Relaxed structures: Im-3m Mo(100) on I41/a HfGeO4(001)

5 cells of Mo(100) on 2 of HfGeO4(001), with [012] along [110]; the film is strained by −2.7% and −2.7% in the plane and +1.8% along its normal. The learned potential PET-MAD placed the film on the substrate, for up to three pairs of terminations. DFT then relaxed up to 6 Å on each side of the interface, with the rest of the substrate held and the rest of the film rigid, and the same atoms of each slab alone.

The interface (Ge14Hf14Mo40O56), relaxed in r2SCAN+rVV10:
124
Lattice="4.8456 4.8456 0 -4.8456 4.8456 0 0 0 44.8" pbc="T T F"
O 1.048 1.24 7.104
O -1.05 3.604 7.105
O 1.048 6.085 7.104
O -1.05 8.45 7.105
Ge 0 4.843 7.824
Ge 0 9.689 7.824
Hf 2.422 2.421 8.08
Hf 2.422 7.267 8.08
O -3.602 3.966 8.773
O 1.244 3.966 8.773
O -1.242 5.724 8.774
O 3.603 5.724 8.774
O 1.32 1.579 9.796
O -1.321 3.266 9.796
O 1.32 6.425 9.796
O -1.321 8.111 9.796
Ge 0 2.422 10.612
Hf -2.423 4.844 10.608
Hf 2.423 4.844 10.608
Ge 0 7.268 10.612
O -0.841 1.115 11.463
O 0.842 3.731 11.463
O -0.841 5.961 11.463
O 0.842 8.576 11.463
O -1.584 3.724 12.377
O 3.261 3.724 12.377
O -3.261 5.968 12.377
O 1.584 5.968 12.377
Hf 0 0 13.241
Ge -2.423 2.423 13.241
Ge 2.423 2.423 13.241
Hf 0 4.846 13.241
O -1.122 1.584 14.104
O 1.122 3.261 14.104
O -1.122 6.43 14.104
O 1.122 8.107 14.104
O -1.122 4.007 14.99
O 3.724 4.007 14.99
O -3.724 5.684 14.99
O 1.122 5.684 14.99
Hf 0 2.423 15.854
Ge -2.423 4.846 15.854
Ge 2.423 4.846 15.854
Hf 0 7.268 15.854
O -3.261 3.545 16.717
O 1.584 3.545 16.717
O -1.584 6.147 16.717
O 3.261 6.147 16.717
O 0.839 1.301 17.603
O -0.839 3.545 17.603
O 0.839 6.147 17.603
O -0.839 8.39 17.603
Ge 0 0 18.467
Hf -2.423 2.423 18.467
Hf 2.423 2.423 18.467
Ge 0 4.846 18.467
O -3.555 3.995 19.327
O 1.289 4.005 19.339
O -1.293 5.694 19.322
O 3.563 5.693 19.342
O 1.301 1.581 20.24
O -1.294 3.269 20.237
O 1.326 6.408 20.217
O -1.316 8.139 20.206
Ge 0.005 7.281 20.982
Ge 0.002 2.423 21.088
Hf -2.418 4.85 21.11
Hf 2.431 4.848 21.145
O -0.832 6.019 21.856
O 0.833 8.539 21.872
O -0.828 1.129 21.973
O 0.849 3.713 21.962
O 3.217 3.595 22.946
O -1.595 3.791 22.867
O -3.248 5.934 22.914
O 1.662 6.075 22.958
Hf 0.012 5.001 23.485
Hf 0.009 9.538 23.526
Ge 2.315 2.336 24.073
Ge -2.235 2.518 24.053
O -1.021 6.248 24.671
O 1.07 8.243 24.662
O 0.877 4.3 25.137
O 3.812 5.179 25.161
Mo 2.332 4.748 26.585
Mo 0.124 0.894 26.716
Mo -0.313 3.76 26.671
Mo -1.588 6.67 26.68
Mo 1.4 7.745 26.708
Mo -2.519 4.768 28.134
Mo -1.571 1.868 28.226
Mo 1.365 2.806 28.227
Mo 0.39 5.755 28.172
Mo -0.573 8.603 28.188
Mo -0.582 3.802 29.842
Mo 2.323 4.76 29.824
Mo 0.386 0.88 29.854
Mo -1.546 6.69 29.861
Mo 1.357 7.677 29.871
Mo -1.547 1.857 31.399
Mo 1.355 2.822 31.398
Mo -2.515 4.766 31.381
Mo 0.398 5.735 31.381
Mo -0.585 8.63 31.384
Mo 0.389 0.886 33.013
Mo -0.58 3.794 33.013
Mo 2.327 4.763 33.013
Mo -1.55 6.701 33.013
Mo 1.358 7.67 33.013
Mo -1.549 1.856 34.587
Mo 1.358 2.825 34.587
Mo -2.518 4.764 34.587
Mo 0.389 5.733 34.587
Mo -0.58 8.64 34.587
Mo 0.387 0.889 36.268
Mo -0.582 3.796 36.268
Mo 2.326 4.765 36.268
Mo -1.551 6.703 36.268
Mo 1.357 7.672 36.268
Mo -1.55 1.866 37.693
Mo 1.357 2.835 37.693
Mo -2.519 4.773 37.693
Mo 0.388 5.742 37.693
Mo -0.581 8.65 37.693

The strained slab of Im-3m Mo(100) alone (Mo40), relaxed in r2SCAN+rVV10:
40
Lattice="4.8456 4.8456 0 -4.8456 4.8456 0 0 0 25.6" pbc="T T F"
Mo 0.248 1.139 7.315
Mo -0.313 3.991 7.313
Mo 2.537 4.534 7.314
Mo -1.746 6.528 7.313
Mo 1.393 7.684 7.362
Mo -1.543 1.897 8.774
Mo 1.393 2.837 8.825
Mo -2.514 4.745 8.776
Mo 0.455 5.775 8.776
Mo -0.516 8.623 8.773
Mo 0.412 0.906 10.456
Mo -0.538 3.818 10.455
Mo 2.373 4.768 10.456
Mo -1.521 6.702 10.455
Mo 1.393 7.683 10.483
Mo -1.521 1.875 11.992
Mo 1.393 2.838 12.021
Mo -2.49 4.769 11.992
Mo 0.431 5.752 11.992
Mo -0.538 8.646 11.991
Mo 0.424 0.9 13.623
Mo -0.545 3.807 13.623
Mo 2.362 4.776 13.623
Mo -1.514 6.714 13.623
Mo 1.393 7.683 13.623
Mo -1.514 1.869 15.197
Mo 1.393 2.839 15.197
Mo -2.483 4.777 15.197
Mo 0.424 5.746 15.197
Mo -0.545 8.653 15.197
Mo 0.422 0.902 16.878
Mo -0.547 3.809 16.878
Mo 2.361 4.779 16.878
Mo -1.516 6.717 16.878
Mo 1.392 7.686 16.878
Mo -1.515 1.879 18.303
Mo 1.392 2.848 18.303
Mo -2.484 4.787 18.303
Mo 0.423 5.756 18.303
Mo -0.546 8.663 18.303
